Relaxed structures: Si0.90625Sn0.09375/Si0.75Ge0.25 on Si0.21875Ge0.78125(110)

Each layer is strained to the substrate's lattice, and an alloy is one quasirandom cell.

Bulk Si0.75Ge0.25, strained in its (110) plane (8 Ge and 24 Si atoms), relaxed in r2SCAN+rVV10:
32
Lattice="7.9224 0 0 0 11.204 0 0 0 7.6767" pbc="T T T"
Si 5.946 9.839 0.945
Ge 1.971 4.165 0.962
Si 5.949 4.191 0.991
Ge 3.98 5.589 0.984
Ge 7.901 5.621 0.964
Si 1.978 9.813 0.971
Si 0.008 11.201 0.965
Si 3.955 11.173 0.984
Si 3.964 1.392 2.882
Si 7.92 1.401 2.887
Si 1.981 2.748 2.907
Si 5.942 2.771 2.884
Si 0.025 7.043 2.884
Si 3.936 7.018 2.907
Si 1.98 8.401 2.883
Ge 5.942 8.407 2.888
Si 1.998 4.184 4.793
Si 5.924 4.213 4.765
Ge 0.007 5.597 4.794
Si 3.954 5.572 4.775
Si 1.974 9.818 4.787
Si 5.949 9.846 4.815
Si 0.004 11.194 4.792
Si 3.958 11.169 4.774
Si 0.025 1.384 6.708
Ge 3.934 1.38 6.714
Si 1.958 2.773 6.688
Ge 5.965 2.796 6.712
Ge 3.966 7.042 6.688
Si 7.919 7.061 6.712
Si 1.959 8.43 6.714
Si 5.964 8.439 6.71

A superlattice of the two layers (16 Ge, 106 Si and 6 Sn atoms), relaxed in r2SCAN:
128
Lattice="7.9224 0 0 0 11.204 0 0 0 30.9148" pbc="T T T"
Si 1.972 4.23 0.96
Si 5.945 4.262 1.008
Si 0.015 5.611 0.993
Si 3.942 5.584 0.968
Si 1.975 9.794 0.972
Si 5.943 9.797 0.971
Si 0.004 11.174 0.988
Si 3.953 11.155 1.038
Si 0.009 1.468 2.833
Si 5.94 8.282 2.788
Si 3.947 1.464 2.88
Si 1.966 2.826 2.86
Si 5.951 2.79 2.862
Si 0.016 6.986 2.92
Si 3.935 6.977 2.864
Si 1.973 8.401 2.885
Si 3.973 5.455 4.681
Si 1.963 9.977 4.67
Si 3.87 0.144 4.829
Si 0.091 0.181 4.786
Si 5.953 4.134 4.801
Si 1.956 4.174 4.823
Si 7.893 5.557 4.835
Sn 5.962 9.854 4.805
Sn 1.869 8.513 6.747
Si 0.018 1.443 6.803
Si 3.938 1.439 6.814
Si 1.979 2.823 6.806
Si 5.937 2.794 6.791
Sn 4.049 6.898 6.768
Si 7.837 6.887 6.805
Si 6.068 8.403 6.894
Si 1.96 4.186 8.741
Si 7.92 5.548 8.748
Si 3.979 0.023 8.751
Si 7.914 0.046 8.767
Si 5.951 4.162 8.763
Si 3.951 5.456 8.841
Si 5.967 9.826 8.759
Si 1.971 9.932 8.848
Si 3.961 1.466 10.648
Si 7.921 1.47 10.648
Si 1.96 2.805 10.644
Si 0.011 6.987 10.643
Si 3.942 6.974 10.641
Si 5.939 8.291 10.563
Si 5.957 2.777 10.667
Si 1.977 8.409 10.662
Si 3.972 5.481 12.482
Si 1.967 9.945 12.479
Si 0.094 0.144 12.57
Si 3.87 0.119 12.581
Si 1.959 4.189 12.584
Si 5.952 4.161 12.574
Si 7.896 5.576 12.578
Sn 5.96 9.833 12.602
Si 1.982 2.805 14.54
Si 5.941 2.784 14.545
Si 7.835 6.902 14.549
Si 0.024 1.435 14.566
Si 3.94 1.433 14.554
Sn 4.051 6.907 14.579
Sn 1.87 8.517 14.579
Si 6.069 8.407 14.705
Si 3.983 0.039 16.505
Ge 7.886 5.551 16.528
Si 5.973 9.869 16.544
Si 7.92 0.075 16.555
Ge 1.958 4.11 16.555
Si 5.958 4.083 16.553
Ge 3.992 5.449 16.686
Si 1.975 9.957 16.669
Si 0.023 7.042 18.422
Si 3.982 1.388 18.463
Si 7.911 1.4 18.513
Si 1.977 2.717 18.505
Si 5.953 2.754 18.497
Si 3.942 7.013 18.5
Si 1.984 8.41 18.47
Ge 5.944 8.415 18.473
Si 5.924 4.233 20.345
Si 3.959 11.148 20.349
Si 2.003 4.186 20.372
Ge 0.015 5.61 20.359
Si 3.952 5.587 20.379
Si 1.977 9.79 20.396
Si 5.95 9.828 20.416
Si 0.008 11.166 20.39
Si 0.028 1.377 22.293
Ge 3.935 1.374 22.287
Si 1.958 2.772 22.269
Ge 5.968 2.797 22.287
Ge 3.965 7.036 22.299
Si 0 7.055 22.3
Si 1.961 8.422 22.324
Si 5.965 8.429 22.31
Ge 1.972 4.153 24.233
Ge 7.902 5.613 24.233
Si 1.977 9.813 24.243
Si 5.948 9.837 24.211
Si 0.008 11.2 24.232
Si 3.956 11.172 24.246
Si 5.95 4.18 24.257
Ge 3.982 5.579 24.263
Si 3.965 1.384 26.152
Si 7.919 1.393 26.156
Si 1.98 2.737 26.179
Si 5.943 2.762 26.151
Si 0.025 7.039 26.159
Si 3.935 7.014 26.179
Si 1.98 8.401 26.15
Ge 5.942 8.407 26.154
Si 5.923 4.204 28.031
Si 3.952 5.561 28.039
Si 1.998 4.17 28.069
Ge 0.008 5.589 28.074
Si 1.973 9.816 28.051
Si 5.949 9.842 28.082
Si 0.004 11.197 28.067
Si 3.957 11.17 28.054
Si 0.023 1.385 29.989
Ge 3.934 1.38 30.007
Si 1.956 2.79 29.995
Ge 5.965 2.807 29.994
Ge 3.962 7.02 29.957
Si 7.921 7.042 30.011
Si 1.959 8.417 29.962
Si 5.962 8.424 29.964
